Relaxed surfaces of Lu2Mg7 (R3m)

Miller indices refer to the conventional cell with roughly a = 9.8 Å, c = 15.8 Å. A slab's termination, or an adsorbate's site, needn't be the most stable one. Unless it was free, the lattice is the bulk crystal's, which may come from another functional.

A (10-11) slab (8 Lu and 28 Mg atoms), relaxed in r2SCAN with the first 12 atoms held:
36
Lattice="7.7468 0 0 -1.5621 7.5877 0 0 0 28.1633" pbc="T T F"
Mg 1.909 2.605 12.639
Mg 4.018 5.193 12.639
Mg 7.609 0.112 12.686
Mg 0.917 5.567 12.955
Mg 4.388 0.583 13.063
Mg 6.499 3.172 13.063
Mg 1.861 0.524 15.103
Lu 3.969 3.079 15.1
Mg 6.047 5.66 15.103
Mg 6.491 1.023 15.524
Mg 0.769 3.587 15.503
Mg 2.826 6.111 15.503
Lu 5.608 1.743 7.588
Mg -0.204 4.435 7.809
Mg 1.8 6.893 7.809
Mg 2.278 2.314 8.053
Mg 4.377 4.89 8.053
Mg -1.203 7.295 8.104
Lu -0.138 2.218 10.128
Mg 1.897 4.768 10.128
Lu 3.984 7.276 10.128
Lu 4.355 2.765 10.489
Mg 2.329 0.16 10.657
Mg 6.498 5.274 10.657
Mg 0.334 6.042 17.542
Lu 3.98 0.946 17.664
Lu 6.06 3.498 17.664
Mg 0.787 1.432 18.006
Lu 2.792 4.039 18.048
Mg 4.94 6.528 18.006
Mg 6.122 1.324 20.108
Mg 0.372 3.924 20.137
Mg 2.417 6.432 20.137
Mg -0.689 6.876 20.346
Mg 2.814 1.868 20.414
Mg 4.923 4.455 20.414

A (0001) slab (8 Lu and 28 Mg atoms), relaxed in r2SCAN with the first 18 atoms held:
36
Lattice="9.7889 0 0 -4.8945 8.4775 0 0 0 23.3908" pbc="T T F"
Mg 0 3.724 10.441
Mg -1.669 6.615 10.441
Mg 1.669 6.615 10.441
Mg 1.582 0.913 10.473
Lu 4.894 0.92 10.453
Mg 8.207 0.913 10.473
Lu 3.244 3.779 10.453
Lu 6.545 3.779 10.453
Mg 4.894 6.651 10.473
Mg 0 5.652 12.918
Mg 0 0 13.081
Mg -1.596 2.85 13.115
Mg 1.596 2.85 13.115
Mg -3.224 5.67 13.115
Mg 3.224 5.67 13.115
Mg -1.628 8.435 13.115
Mg 1.628 8.435 13.115
Lu 4.894 2.826 13.189
Mg 0 0 7.717
Mg 4.894 2.826 7.843
Mg -1.586 2.774 7.854
Mg 1.586 2.774 7.854
Mg -3.285 5.717 7.854
Lu 0 5.652 7.871
Mg 3.285 5.717 7.854
Mg -1.699 8.464 7.854
Mg 1.699 8.464 7.854
Mg 4.894 0.857 15.676
Mg 0 3.789 15.731
Mg 3.189 3.81 15.676
Mg 6.6 3.81 15.676
Mg -1.613 6.583 15.731
Mg 1.613 6.583 15.731
Lu 1.649 0.952 15.826
Lu 8.14 0.952 15.826
Lu 4.894 6.573 15.826

A (02-21) slab (12 Lu and 42 Mg atoms), relaxed in r2SCAN with the first 18 atoms held:
54
Lattice="9.7889 0 0 -4.8945 10.9669 0 0 0 26.3853" pbc="T T F"
Lu -1.65 8.969 11.716
Lu 1.65 8.969 11.716
Mg 4.894 8.942 11.765
Mg 0 6.142 11.948
Mg 3.267 6.165 11.998
Mg 6.522 6.165 11.998
Mg 0 3.152 13.04
Mg 3.225 3.112 13.067
Mg 6.564 3.112 13.067
Mg 1.596 0.335 13.298
Mg 8.193 0.335 13.298
Lu 4.894 0.4 13.341
Mg -3.313 8.249 14.489
Lu 0 8.232 14.477
Mg 3.313 8.249 14.489
Mg 4.894 5.257 14.636
Mg -1.67 5.452 14.67
Mg 1.67 5.452 14.67
Lu 3.235 4.556 7.593
Lu 6.554 4.556 7.593
Mg 4.894 1.777 7.861
Mg 0 4.493 7.868
Mg 1.624 1.787 8.033
Mg 8.165 1.787 8.033
Mg -3.271 9.723 8.983
Mg 3.271 9.723 8.983
Mg 0 9.814 9.066
Mg -1.606 6.903 9.205
Mg 1.606 6.903 9.205
Lu 4.894 6.921 9.276
Lu 4.894 3.848 10.359
Mg -1.61 3.872 10.453
Mg 1.61 3.872 10.453
Mg 0 0.906 10.604
Mg 3.234 1.075 10.605
Mg 6.555 1.075 10.605
Mg 4.894 2.383 15.842
Lu 1.631 2.43 15.861
Lu 8.158 2.43 15.861
Mg -1.68 10.572 15.925
Mg 1.68 10.572 15.925
Mg 4.894 10.564 15.988
Mg 4.894 7.445 17.125
Mg -1.723 7.5 17.135
Mg 1.723 7.5 17.135
Mg 3.279 4.721 17.366
Mg 6.51 4.721 17.366
Lu 0 4.805 17.41
Mg 3.313 1.533 18.411
Mg 6.476 1.533 18.411
Mg 0 9.75 18.441
Mg -3.246 9.797 18.49
Mg 3.246 9.797 18.49
Lu 0 1.606 18.567

A (10-10) slab (16 Lu and 56 Mg atoms), relaxed in r2SCAN with the first 36 atoms held:
72
Lattice="9.7889 0 0 0 15.8949 0 0 0 24.7598" pbc="T T F"
Mg 1.628 13.197 10.446
Mg 8.161 13.197 10.446
Mg 1.596 2.601 10.513
Mg 8.193 2.601 10.513
Lu 4.894 2.674 10.489
Mg 4.894 7.702 10.489
Mg 1.67 7.899 10.507
Mg 8.119 7.899 10.507
Mg 4.894 13.162 10.489
Lu 0 10.535 11.409
Mg 3.313 10.554 11.402
Mg 6.476 10.554 11.402
Mg 0 15.821 11.387
Lu 3.244 15.834 11.441
Lu 6.545 15.834 11.441
Mg 3.225 5.224 11.452
Mg 6.564 5.224 11.452
Mg 0 5.256 11.488
Mg 0 2.404 13.314
Mg 3.224 2.601 13.333
Mg 6.565 2.601 13.333
Mg 0 7.864 13.314
Mg 3.267 7.899 13.272
Mg 6.522 7.899 13.272
Mg 3.298 13.197 13.339
Mg 6.491 13.197 13.339
Lu 0 13.271 13.314
Lu 4.894 5.237 14.235
Mg 1.582 5.256 14.228
Mg 8.207 5.256 14.228
Mg 4.894 10.523 14.213
Lu 1.65 10.535 14.267
Lu 8.139 10.535 14.267
Mg 1.669 15.821 14.278
Mg 8.12 15.821 14.278
Mg 4.894 15.853 14.314
Mg 0 2.507 7.726
Lu 0 7.991 7.703
Mg 3.285 7.952 7.838
Mg 6.504 7.952 7.838
Mg 0 13.001 7.793
Mg 3.224 13.081 7.831
Mg 6.565 13.081 7.831
Mg 3.191 2.466 7.862
Mg 6.598 2.466 7.862
Mg 1.567 15.757 8.536
Mg 8.222 15.757 8.536
Mg 4.894 5.241 8.578
Lu 1.656 5.25 8.552
Lu 8.133 5.25 8.552
Mg 1.698 10.537 8.629
Mg 8.091 10.537 8.629
Lu 4.894 15.736 8.616
Mg 4.894 10.505 8.664
Mg 1.643 2.626 16.039
Mg 8.145 2.626 16.039
Lu 4.894 7.93 16.094
Mg 4.894 13.127 16.129
Mg 1.721 13.259 16.123
Mg 8.068 13.259 16.123
Mg 4.894 2.586 16.188
Mg 1.6 7.904 16.165
Mg 8.189 7.904 16.165
Mg 3.279 0.012 16.923
Mg 6.51 0.012 16.923
Mg 0 5.226 16.881
Mg 0 10.757 16.936
Lu 0 0.009 16.992
Mg 3.279 10.579 16.997
Mg 6.51 10.579 16.997
Lu 3.243 5.234 17.114
Lu 6.546 5.234 17.114
